Relaxed structures from a DFT study of a Si dangling bond (backed by three C) near the interface of SiO2 on the polar faces of 4H-SiC (model 3)

They can include metastable forms and reference structures, such as a clean host or a free molecule. Learned potentials proposed many of the starting structures, and made any amorphous part.

A periodic cell (C91H7O62Si119, charge -1), relaxed in r2SCAN:
279
Lattice="11.0972 0 0 -0.4268 11.089 0 -0.2774 0.1456 26.3739" pbc="T T T"
C 4.119 4.499 0.596
C 3.27 7.487 0.576
C 0.035 0.054 0.737
C 8.029 0.791 0.661
C 5.026 1.528 0.688
C 1.956 2.186 0.742
C 10.126 3.014 0.718
C 7.131 3.767 0.667
C 1.151 5.223 0.733
C 6.309 6.711 0.748
C 5.506 9.648 0.665
C 9.294 5.969 0.781
C 0.33 8.175 0.78
C 8.508 8.986 0.81
C 2.412 10.412 0.83
Si 3.713 2.754 1.228
Si 9.769 1.266 1.268
Si 6.734 2.029 1.302
Si 0.723 3.5 1.327
Si 8.845 4.245 1.313
Si 5.846 4.984 1.297
Si 2.862 5.742 1.258
Si 8.026 7.206 1.335
Si 5.01 7.943 1.292
Si 4.186 10.886 1.274
Si -0.108 6.458 1.36
Si 2.026 8.659 1.365
Si 10.226 9.448 1.399
Si 7.172 10.187 1.361
Si 1.622 0.546 1.611
C 9.727 1.276 3.19
C 6.725 2.022 3.189
C 3.72 2.761 3.154
C 0.744 3.499 3.218
C 8.852 4.238 3.204
C 5.856 4.981 3.184
C 2.882 5.731 3.167
C -0.1 6.46 3.241
C 8.014 7.218 3.218
C 5.007 7.942 3.186
C 2.037 8.666 3.25
C 7.163 10.164 3.231
C 4.167 10.888 3.187
C 10.174 9.426 3.273
C 1.612 0.543 3.399
Si 6.299 0.298 3.844
Si 8.437 2.51 3.832
Si 5.435 3.256 3.814
Si 2.456 4.002 3.822
Si 7.574 5.476 3.832
Si 4.581 6.216 3.826
Si 6.721 8.432 3.843
Si 3.342 1.048 3.879
Si 0.309 1.793 3.901
Si 10.563 4.737 3.856
Si 1.608 6.944 3.867
Si 9.723 7.697 3.875
Si 3.74 9.169 3.856
Si 0.765 9.886 3.94
Si 8.877 10.653 3.869
C 6.3 0.293 5.734
C 8.436 2.512 5.726
C 5.441 3.255 5.71
C 2.461 4 5.723
C 10.571 4.739 5.746
C 7.577 5.476 5.725
C 4.586 6.216 5.719
C 6.72 8.427 5.734
C 3.738 9.172 5.748
C 3.328 1.044 5.762
C 0.319 1.786 5.776
C 1.609 6.95 5.755
C 9.718 7.695 5.762
C 0.759 9.9 5.81
C 8.868 10.646 5.757
Si 6.723 2.022 6.349
Si 5.865 4.984 6.348
Si 1.61 0.552 6.404
Si 9.712 1.284 6.383
Si 3.741 2.773 6.367
Si 0.756 3.513 6.384
Si 8.863 4.244 6.358
Si 2.887 5.721 6.374
Si -0.097 6.465 6.391
Si 8.007 7.2 6.371
Si 5.013 7.936 6.371
Si 2.039 8.668 6.412
Si 10.142 9.414 6.416
Si 7.156 10.147 6.373
Si 4.171 10.893 6.383
C 6.721 2.017 8.227
C 3.734 2.771 8.243
C 8.871 4.248 8.234
C 5.863 4.983 8.227
C 8.013 7.202 8.249
C 1.605 0.552 8.29
C 9.715 1.279 8.253
C 0.761 3.511 8.266
C 2.883 5.723 8.258
C -0.091 6.474 8.275
C 5.009 7.932 8.253
C 2.033 8.673 8.295
C 10.144 9.418 8.3
C 7.157 10.138 8.255
C 4.162 10.889 8.26
Si 7.156 3.752 8.838
Si 10.989 0.056 8.937
Si 8.009 0.78 8.867
Si 5.004 1.535 8.873
Si 2.04 2.281 8.92
Si 10.146 3.002 8.878
Si 4.153 4.488 8.888
Si 1.18 5.237 8.917
Si 9.299 5.981 8.893
Si 6.307 6.711 8.874
Si 3.306 7.437 8.926
Si 8.444 8.912 8.934
Si 5.445 9.655 8.889
Si 2.456 10.399 8.92
Si 0.326 8.194 8.959
C 8.002 0.768 10.735
C 7.16 3.754 10.697
C 6.314 6.713 10.741
C 10.982 0.064 10.834
C 4.995 1.533 10.752
C 2.045 2.286 10.821
C 10.147 2.993 10.751
C 4.145 4.487 10.775
C 1.175 5.24 10.803
C 9.317 5.985 10.77
C 3.296 7.433 10.83
C 8.454 8.903 10.84
C 5.442 9.648 10.769
C 2.453 10.404 10.809
C 0.332 8.209 10.87
Si 6.723 2.021 11.288
Si 8.88 4.251 11.316
Si 5.873 4.988 11.31
Si 1.6 0.557 11.443
Si 9.67 1.29 11.432
Si 0.74 3.517 11.412
Si 5.023 7.914 11.397
Si 7.157 10.133 11.398
Si 4.169 10.888 11.393
Si 3.76 2.779 11.467
Si 2.867 5.7 11.474
Si -0.092 6.483 11.499
Si 8.029 7.158 11.475
Si 2.041 8.694 11.5
Si 10.144 9.43 11.557
C 6.717 2 13.096
C 8.905 4.262 13.133
C 5.853 4.988 13.124
C 1.609 0.592 13.324
C 0.711 3.516 13.288
C 5.022 7.886 13.27
C 7.14 10.111 13.269
C 4.188 10.885 13.273
C 9.611 1.308 13.356
C 3.793 2.784 13.442
C 2.868 5.678 13.427
C -0.057 6.483 13.387
C 8.021 7.108 13.371
C 2.072 8.724 13.431
C 10.155 9.478 13.477
Si 6.324 0.333 13.771
Si 0.24 1.798 13.844
Si 6.749 8.341 13.85
Si 3.359 1.028 13.912
Si 8.286 2.665 13.861
Si 5.65 3.306 13.891
Si 10.521 4.774 13.879
Si 7.539 5.291 13.875
Si 4.629 6.142 13.861
Si 2.389 3.92 14.032
Si 1.634 6.99 14.029
Si 3.843 9.162 13.964
Si 8.791 10.657 14
Si 0.785 9.993 14.069
Si 9.719 7.682 14.293
C 7.163 3.74 15.108
O 6.425 0.556 15.391
O 3.431 0.861 15.54
O 0.105 1.868 15.461
O 10.223 4.758 15.515
O 4.836 5.939 15.48
O 6.677 8.264 15.478
O 4.203 9.159 15.602
O 8.447 10.705 15.637
O 2.061 3.645 15.673
O 1.833 7.182 15.667
O 1.024 10.253 15.718
H 7.175 3.738 16.193
Si 7.095 11.105 16.446
Si 1.026 2.657 16.521
Si 5.527 8.758 16.494
Si 2.407 0.177 16.586
Si 10.518 4.883 17.089
Si 4.696 6.052 17.074
Si 1.868 6.754 17.218
O 1.721 1.456 17.342
O 6.279 9.962 17.288
O 7.885 1.209 17.463
O 0.035 3.443 17.532
O 0.574 5.897 17.494
O 3.17 5.856 17.52
O 5.181 7.544 17.512
O 5.516 4.875 17.806
O 2.739 10.543 17.809
O 9.324 5.462 18.032
O 1.84 7.856 18.411
Si 7.593 1.667 18.956
O 7.037 3.182 19.03
Si 5.725 4.111 19.207
Si 9.636 6.263 19.429
O 10.515 7.644 19.428
Si 2.587 10.534 19.416
O 4.468 3.179 19.635
O 6.523 0.682 19.694
Si 0.918 8.22 19.701
O 8.99 1.598 19.778
O 1.162 9.832 19.829
O 3.836 9.617 19.923
O 8.187 6.672 20.007
O 3.073 0.936 20.071
O 5.98 5.223 20.354
O 10.429 5.179 20.363
O 5.896 7.882 20.503
Si 3.852 2.181 20.762
Si 6.782 6.559 20.779
Si 4.785 8.934 21.036
O 1.371 7.63 21.159
Si 6.279 0.601 21.305
Si 9.052 1.687 21.382
O 5.032 1.551 21.683
O 2.923 3.044 21.76
O 9.411 3.186 21.824
Si 10.356 4.491 21.818
O 5.58 10.16 21.761
O 10.132 0.662 21.999
O 7.609 1.227 21.989
O 3.832 8.113 22.044
O 2.789 5.693 22.089
Si 2.475 7.274 22.286
O 0.691 4.13 22.448
O 7.116 6.404 22.364
Si 2.293 4.249 22.624
O 9.645 5.552 22.789
O 8.74 9.64 23.249
Si 8.256 6.004 23.426
Si 9.503 11.06 23.438
O 2.021 7.598 23.849
O -0.125 11.019 24.107
O 2.701 4.191 24.208
O 8.674 7.284 24.303
Si 8.06 8.745 24.415
O 9.033 0.834 24.461
O 7.751 4.927 24.492
O 6.454 8.622 24.514
O 5.272 4.121 24.603
O 7.152 2.437 24.655
O 4.081 6.405 24.749
O 3.963 9.113 24.676
O 5.961 11.108 24.658
Si 3.17 7.732 25.042
Si 3.914 4.823 25.105
Si 7.595 0.996 25.184
Si 6.754 3.88 25.191
Si 5.387 9.678 25.185
Si 0.821 0.392 25.557
O 1.361 1.967 25.693
O 8.542 9.443 25.783
O 1.745 10.549 25.777
H 4.755 1.656 25.963
H 9.882 3.183 25.993
H 0.819 5.363 26.008
H 6.051 6.854 26.027
H 9.053 6.129 26.066
H 0.051 8.332 26.056

A periodic cell (C91H7O62Si119, charge +1), relaxed in HSE06:
279
Lattice="11.0972 0 0 -0.4268 11.089 0 -0.2774 0.1456 26.3739" pbc="T T T"
C 4.115 4.494 0.612
C 3.27 7.484 0.596
C 8.029 0.789 0.681
C 5.024 1.526 0.709
C 10.125 3.013 0.739
C 7.129 3.765 0.685
C 5.503 9.646 0.688
C 0.034 0.055 0.758
C 1.952 2.182 0.755
C 1.149 5.221 0.754
C 9.291 5.968 0.8
C 6.307 6.71 0.77
C 0.329 8.173 0.801
C 8.508 8.98 0.822
C 2.407 10.412 0.84
Si 3.709 2.751 1.241
Si 9.768 1.264 1.281
Si 6.733 2.027 1.313
Si 0.722 3.497 1.344
Si 8.843 4.243 1.325
Si 5.842 4.981 1.307
Si 2.861 5.74 1.269
Si 5.006 7.941 1.306
Si 4.183 10.884 1.287
Si -0.11 6.456 1.373
Si 8.024 7.205 1.353
Si 2.025 8.659 1.377
Si 10.225 9.447 1.411
Si 7.171 10.183 1.372
Si 1.621 0.544 1.628
C 9.726 1.275 3.206
C 6.723 2.021 3.205
C 3.718 2.761 3.171
C 0.743 3.498 3.237
C 8.85 4.236 3.222
C 5.854 4.979 3.199
C 2.881 5.73 3.183
C 8.012 7.215 3.238
C 5.005 7.941 3.204
C 7.162 10.162 3.246
C 4.165 10.887 3.204
C -0.101 6.459 3.258
C 2.037 8.666 3.266
C 10.173 9.426 3.29
C 1.611 0.543 3.42
Si 6.297 0.297 3.845
Si 8.435 2.508 3.835
Si 5.433 3.255 3.818
Si 2.455 4.001 3.827
Si 7.571 5.474 3.835
Si 4.58 6.215 3.83
Si 6.719 8.431 3.847
Si 3.342 1.048 3.885
Si 0.307 1.793 3.906
Si 10.561 4.735 3.859
Si 1.608 6.943 3.869
Si 9.722 7.696 3.877
Si 3.74 9.169 3.86
Si 0.765 9.885 3.944
Si 8.876 10.652 3.871
C 6.298 0.293 5.742
C 8.434 2.51 5.737
C 5.44 3.254 5.721
C 2.46 3.999 5.735
C 7.575 5.473 5.735
C 4.584 6.215 5.73
C 6.718 8.427 5.744
C 3.328 1.045 5.775
C 0.318 1.787 5.789
C 10.57 4.738 5.756
C 1.61 6.95 5.765
C 9.718 7.694 5.772
C 3.738 9.173 5.758
C 0.76 9.9 5.821
C 8.866 10.646 5.766
Si 6.721 2.021 6.343
Si 8.861 4.241 6.349
Si 5.863 4.982 6.342
Si 1.61 0.553 6.398
Si 9.711 1.284 6.377
Si 3.739 2.773 6.364
Si 0.756 3.513 6.379
Si 2.886 5.719 6.369
Si -0.096 6.463 6.379
Si 8.005 7.198 6.357
Si 5.011 7.935 6.364
Si 2.041 8.668 6.402
Si 10.142 9.415 6.402
Si 7.153 10.148 6.362
Si 4.17 10.893 6.378
C 6.719 2.017 8.231
C 8.87 4.245 8.236
C 5.86 4.983 8.235
C 8.012 7.2 8.248
C 1.605 0.553 8.299
C 9.715 1.279 8.258
C 3.732 2.772 8.251
C 0.761 3.511 8.274
C 2.883 5.723 8.266
C -0.09 6.473 8.277
C 5.008 7.932 8.259
C 2.037 8.674 8.297
C 10.144 9.419 8.301
C 7.154 10.139 8.255
C 4.161 10.89 8.264
Si 7.154 3.751 8.826
Si 10.989 0.059 8.916
Si 8.006 0.781 8.853
Si 5.001 1.535 8.865
Si 2.041 2.282 8.914
Si 10.146 3.001 8.867
Si 4.151 4.487 8.882
Si 1.182 5.235 8.899
Si 9.297 5.974 8.861
Si 6.304 6.709 8.853
Si 3.306 7.436 8.915
Si 0.332 8.195 8.925
Si 8.439 8.916 8.898
Si 5.442 9.657 8.876
Si 2.458 10.402 8.91
C 8.001 0.768 10.728
C 7.16 3.754 10.693
C 6.31 6.713 10.739
C -0.114 0.071 10.841
C 4.99 1.535 10.752
C 2.043 2.29 10.828
C 10.147 2.991 10.751
C 4.142 4.49 10.78
C 1.18 5.237 10.81
C 9.315 5.98 10.756
C 3.296 7.433 10.83
C 8.451 8.905 10.823
C 5.441 9.65 10.765
C 2.453 10.406 10.809
C 0.338 8.209 10.857
Si 6.717 2.02 11.27
Si 8.876 4.239 11.298
Si 5.871 4.98 11.297
Si 1.611 0.562 11.435
Si 9.659 1.295 11.42
Si 0.736 3.512 11.408
Si -0.081 6.47 11.408
Si 8.011 7.157 11.381
Si 5.019 7.922 11.382
Si 7.147 10.144 11.374
Si 4.17 10.894 11.385
Si 3.759 2.78 11.465
Si 2.875 5.704 11.474
Si 2.056 8.7 11.486
Si 10.149 9.444 11.451
C 6.713 2 13.08
C 8.905 4.255 13.123
C 5.858 4.993 13.113
C 1.604 0.594 13.319
C 9.61 1.302 13.346
C 0.704 3.529 13.29
C 5.032 7.883 13.255
C 7.14 10.114 13.251
C 4.19 10.889 13.271
C 3.793 2.789 13.447
C 2.862 5.684 13.438
C -0.056 6.491 13.386
C 8.024 7.108 13.367
C 2.087 8.73 13.425
C 10.155 9.464 13.507
Si 9.719 7.697 13.66
Si 6.321 0.341 13.767
Si 0.237 1.802 13.838
Si 8.277 2.651 13.848
Si 6.731 8.372 13.837
Si 3.362 1.031 13.919
Si 5.645 3.302 13.877
Si 10.501 4.751 13.894
Si 7.531 5.24 13.879
Si 4.636 6.142 13.862
Si 2.386 3.919 14.043
Si 1.672 7.015 14.046
Si 3.867 9.169 13.96
Si 8.757 10.678 14.001
Si 0.835 10.005 14.076
C 7.161 3.722 15.095
O 6.461 0.562 15.379
O 0.08 1.876 15.444
O 3.418 0.845 15.538
O 10.196 4.89 15.515
O 4.869 5.937 15.466
O 6.724 8.246 15.456
O 4.248 9.137 15.584
O 8.458 10.676 15.628
O 2.038 3.64 15.667
O 1.747 7.216 15.677
O 1.015 10.254 15.713
H 7.159 3.711 16.179
Si 1 2.656 16.515
Si 5.566 8.735 16.486
Si 7.111 11.108 16.455
Si 2.398 0.181 16.603
Si 10.507 4.901 17.11
Si 4.722 6.039 17.066
Si 1.866 6.768 17.237
O 1.693 1.459 17.326
O 6.311 9.943 17.262
O 7.915 1.198 17.462
O -0.023 3.437 17.489
O 0.603 5.867 17.494
O 3.183 5.888 17.462
O 5.234 7.522 17.491
O 5.508 4.846 17.784
O 2.717 10.545 17.816
O 9.328 5.527 18.023
O 1.829 7.855 18.423
Si 7.612 1.663 18.962
O 7.048 3.174 18.99
Si 5.737 4.096 19.2
O 10.519 7.658 19.426
Si 2.588 10.541 19.434
Si 9.625 6.29 19.458
O 4.481 3.172 19.625
O 6.537 0.682 19.681
Si 0.918 8.227 19.73
O 9.007 1.592 19.775
O 1.165 9.836 19.835
O 3.839 9.625 19.917
O 8.175 6.711 20.003
O 3.069 0.95 20.059
O 6.003 5.222 20.319
O 10.404 5.186 20.361
O 5.87 7.867 20.512
Si 3.855 2.187 20.762
Si 6.776 6.56 20.785
Si 4.779 8.941 21.042
O 1.366 7.632 21.175
Si 6.287 0.604 21.294
Si 9.066 1.675 21.384
O 5.033 1.543 21.665
O 2.936 3.064 21.748
O 5.593 10.163 21.742
O 9.446 3.169 21.81
Si 10.362 4.489 21.82
O 10.122 0.637 22.01
O 7.61 1.243 21.969
O 3.812 8.148 22.049
O 2.802 5.711 22.097
Si 2.475 7.285 22.306
O 0.707 4.153 22.427
O 7.116 6.376 22.358
Si 2.306 4.264 22.621
O 9.636 5.533 22.791
O 8.761 9.624 23.28
Si 8.25 5.987 23.431
Si 9.503 11.052 23.458
O 2.027 7.6 23.867
O -0.126 11.04 24.128
O 2.707 4.193 24.204
O 8.661 7.267 24.305
Si 8.068 8.732 24.437
O 9.019 0.818 24.473
O 7.748 4.914 24.5
O 6.463 8.628 24.541
O 5.27 4.118 24.625
O 7.145 2.43 24.678
O 3.969 9.105 24.702
O 5.952 11.107 24.686
O 4.077 6.4 24.774
Si 3.912 4.818 25.114
Si 3.174 7.729 25.059
Si 7.588 0.991 25.201
Si 6.751 3.875 25.204
Si 5.389 9.674 25.206
Si 0.822 0.4 25.577
O 1.363 1.969 25.731
O 8.553 9.409 25.813
O 1.742 10.557 25.808
H 4.754 1.654 25.985
H 9.882 3.182 26.016
H 0.817 5.358 26.03
H 6.048 6.858 26.05
H 9.043 6.133 26.085
H 0.051 8.33 26.078

A periodic cell (C91H7O62Si119, net moment 1 μB), relaxed in HSE06:
279
Lattice="11.0972 0 0 -0.4268 11.089 0 -0.2774 0.1456 26.3739" pbc="T T T"
C 4.114 4.495 0.611
C 3.269 7.485 0.593
C 8.028 0.789 0.68
C 5.024 1.526 0.708
C 10.124 3.014 0.738
C 7.128 3.765 0.684
C 5.503 9.646 0.686
C 0.033 0.055 0.756
C 1.952 2.183 0.754
C 1.148 5.221 0.752
C 9.291 5.969 0.798
C 6.306 6.71 0.768
C 0.329 8.173 0.799
C 8.508 8.981 0.821
C 2.407 10.413 0.838
Si 3.708 2.751 1.244
Si 9.767 1.265 1.284
Si 6.732 2.028 1.316
Si 0.722 3.498 1.346
Si 8.843 4.244 1.327
Si 5.841 4.982 1.309
Si 2.86 5.741 1.271
Si 5.006 7.941 1.307
Si 4.182 10.885 1.289
Si -0.11 6.457 1.374
Si 8.024 7.205 1.354
Si 2.025 8.659 1.378
Si 10.225 9.447 1.414
Si 7.171 10.183 1.373
Si 1.621 0.545 1.628
C 9.726 1.276 3.205
C 6.723 2.021 3.203
C 3.718 2.761 3.169
C 0.743 3.498 3.235
C 8.85 4.237 3.22
C 5.854 4.98 3.197
C 2.881 5.731 3.181
C 8.012 7.216 3.236
C 5.005 7.941 3.202
C 7.162 10.162 3.244
C 4.164 10.887 3.202
C -0.102 6.459 3.256
C 2.036 8.666 3.264
C 10.173 9.426 3.289
C 1.611 0.543 3.417
Si 6.297 0.297 3.849
Si 8.435 2.509 3.839
Si 5.432 3.255 3.821
Si 2.455 4.001 3.83
Si 7.572 5.475 3.839
Si 4.579 6.215 3.833
Si 3.341 1.048 3.888
Si 0.307 1.793 3.909
Si 10.561 4.736 3.863
Si 1.607 6.944 3.873
Si 9.722 7.696 3.882
Si 6.719 8.432 3.851
Si 3.739 9.169 3.863
Si 0.764 9.885 3.948
Si 8.876 10.652 3.875
C 6.299 0.293 5.741
C 8.435 2.511 5.735
C 5.44 3.255 5.719
C 2.46 4 5.732
C 7.575 5.474 5.733
C 4.585 6.216 5.728
C 6.719 8.427 5.742
C 3.328 1.044 5.772
C 0.318 1.787 5.787
C 10.57 4.739 5.755
C 1.61 6.95 5.763
C 9.718 7.695 5.77
C 3.737 9.173 5.756
C 0.759 9.9 5.819
C 8.867 10.646 5.765
Si 6.721 2.021 6.348
Si 5.863 4.983 6.347
Si 1.609 0.552 6.404
Si 9.711 1.284 6.382
Si 3.74 2.773 6.368
Si 0.756 3.513 6.384
Si 8.862 4.242 6.355
Si 2.886 5.72 6.374
Si -0.097 6.464 6.388
Si 8.006 7.199 6.366
Si 5.012 7.935 6.37
Si 2.039 8.668 6.41
Si 10.142 9.414 6.412
Si 7.154 10.147 6.37
Si 4.17 10.893 6.382
C 6.72 2.017 8.229
C 3.733 2.772 8.247
C 8.871 4.247 8.235
C 5.861 4.984 8.231
C 8.013 7.202 8.248
C 1.605 0.553 8.296
C 9.716 1.279 8.256
C 0.761 3.512 8.271
C 2.883 5.723 8.262
C -0.09 6.475 8.276
C 5.008 7.932 8.256
C 2.035 8.674 8.297
C 10.144 9.419 8.301
C 7.156 10.138 8.255
C 4.162 10.89 8.262
Si 7.155 3.752 8.829
Si 10.989 0.058 8.927
Si 8.008 0.78 8.858
Si 5.002 1.535 8.867
Si 2.04 2.282 8.916
Si 10.146 3.002 8.87
Si 4.152 4.488 8.884
Si 1.181 5.238 8.908
Si 9.299 5.978 8.876
Si 6.306 6.711 8.861
Si 3.306 7.437 8.92
Si 0.329 8.195 8.943
Si 8.443 8.914 8.918
Si 5.444 9.656 8.881
Si 2.457 10.401 8.915
C 8.002 0.768 10.727
C 4.992 1.534 10.749
C 10.148 2.992 10.747
C 7.161 3.754 10.691
C 6.315 6.714 10.735
C -0.115 0.067 10.835
C 2.044 2.289 10.822
C 4.143 4.489 10.774
C 1.177 5.241 10.803
C 9.318 5.984 10.76
C 3.297 7.433 10.827
C 8.454 8.904 10.83
C 5.441 9.649 10.764
C 2.454 10.406 10.807
C 0.336 8.211 10.862
Si 6.721 2.021 11.271
Si 8.88 4.247 11.3
Si 5.873 4.985 11.294
Si 1.605 0.56 11.432
Si 9.665 1.293 11.42
Si 0.738 3.517 11.404
Si 8.022 7.157 11.426
Si 5.022 7.918 11.383
Si 7.153 10.138 11.38
Si 4.171 10.892 11.385
Si 3.76 2.78 11.463
Si 2.871 5.703 11.469
Si -0.086 6.479 11.454
Si 2.049 8.698 11.489
Si 10.148 9.438 11.509
C 6.715 2 13.079
C 8.908 4.26 13.121
C 5.855 4.991 13.108
C 1.606 0.596 13.314
C 9.609 1.307 13.344
C 0.708 3.525 13.283
C 5.028 7.884 13.255
C 7.141 10.112 13.253
C 4.191 10.887 13.268
C 3.796 2.787 13.44
C 2.865 5.681 13.427
C -0.054 6.488 13.371
C 8.02 7.105 13.351
C 2.082 8.729 13.423
C 10.157 9.475 13.47
Si 6.326 0.337 13.762
Si 0.238 1.803 13.831
Si 8.281 2.66 13.843
Si 6.741 8.354 13.831
Si 3.361 1.03 13.909
Si 5.649 3.305 13.872
Si 10.513 4.766 13.88
Si 7.534 5.266 13.864
Si 4.633 6.141 13.852
Si 2.388 3.919 14.029
Si 1.653 7.003 14.03
Si 9.715 7.688 13.976
Si 3.859 9.165 13.954
Si 8.776 10.668 13.989
Si 0.81 10.002 14.062
C 7.162 3.733 15.086
O 6.454 0.561 15.376
O 0.088 1.878 15.441
O 3.422 0.85 15.531
O 10.207 4.848 15.511
O 4.855 5.936 15.462
O 6.712 8.251 15.455
O 4.236 9.143 15.583
O 8.459 10.683 15.622
O 2.048 3.642 15.66
O 1.772 7.205 15.667
O 1.015 10.256 15.705
H 7.164 3.727 16.17
Si 7.111 11.102 16.44
Si 1.011 2.659 16.505
Si 5.558 8.741 16.476
Si 2.396 0.18 16.585
Si 10.515 4.897 17.095
Si 4.713 6.045 17.057
Si 1.866 6.767 17.222
O 1.702 1.46 17.321
O 6.304 9.947 17.26
O 7.91 1.193 17.457
O 0.004 3.442 17.496
O 0.593 5.882 17.493
O 3.179 5.884 17.477
O 5.221 7.528 17.488
O 5.505 4.855 17.784
O 2.716 10.547 17.808
O 9.332 5.503 18.025
O 1.831 7.856 18.415
Si 7.607 1.66 18.95
O 7.041 3.171 18.991
Si 5.734 4.099 19.191
Si 9.63 6.282 19.444
O 10.52 7.653 19.428
Si 2.585 10.54 19.421
O 4.478 3.176 19.626
O 6.533 0.681 19.679
Si 0.921 8.224 19.717
O 9 1.591 19.772
O 1.166 9.834 19.833
O 3.837 9.625 19.913
O 8.181 6.703 19.996
O 3.069 0.946 20.059
O 6.003 5.219 20.319
O 10.407 5.188 20.367
O 5.876 7.868 20.508
Si 3.853 2.185 20.756
Si 6.78 6.558 20.774
Si 4.781 8.939 21.032
O 1.372 7.631 21.167
Si 6.284 0.603 21.288
Si 9.06 1.675 21.378
O 5.032 1.543 21.663
O 2.935 3.06 21.749
O 5.591 10.162 21.738
O 9.443 3.167 21.808
Si 10.361 4.486 21.819
O 10.119 0.639 22.007
O 7.607 1.24 21.969
O 3.818 8.141 22.043
O 2.8 5.708 22.095
Si 2.478 7.284 22.298
O 0.706 4.148 22.429
O 7.12 6.377 22.35
Si 2.305 4.261 22.619
O 9.637 5.524 22.799
O 8.761 9.626 23.278
Si 8.248 5.986 23.427
Si 9.501 11.056 23.456
O 2.03 7.601 23.86
O -0.128 11.044 24.126
O 2.706 4.192 24.203
O 8.661 7.268 24.298
Si 8.068 8.733 24.434
O 9.017 0.819 24.471
O 7.738 4.92 24.498
O 6.462 8.63 24.538
O 5.266 4.114 24.625
O 7.147 2.432 24.676
O 3.97 9.104 24.698
O 5.951 11.108 24.685
O 4.077 6.398 24.77
Si 3.909 4.817 25.116
Si 3.174 7.728 25.056
Si 7.587 0.992 25.202
Si 6.748 3.875 25.206
Si 5.389 9.675 25.207
Si 0.82 0.401 25.577
O 1.361 1.97 25.729
O 8.552 9.408 25.811
O 1.74 10.558 25.805
H 4.754 1.654 25.984
H 9.882 3.182 26.015
H 0.816 5.358 26.029
H 6.048 6.858 26.048
H 9.043 6.133 26.083
H 0.05 8.331 26.076
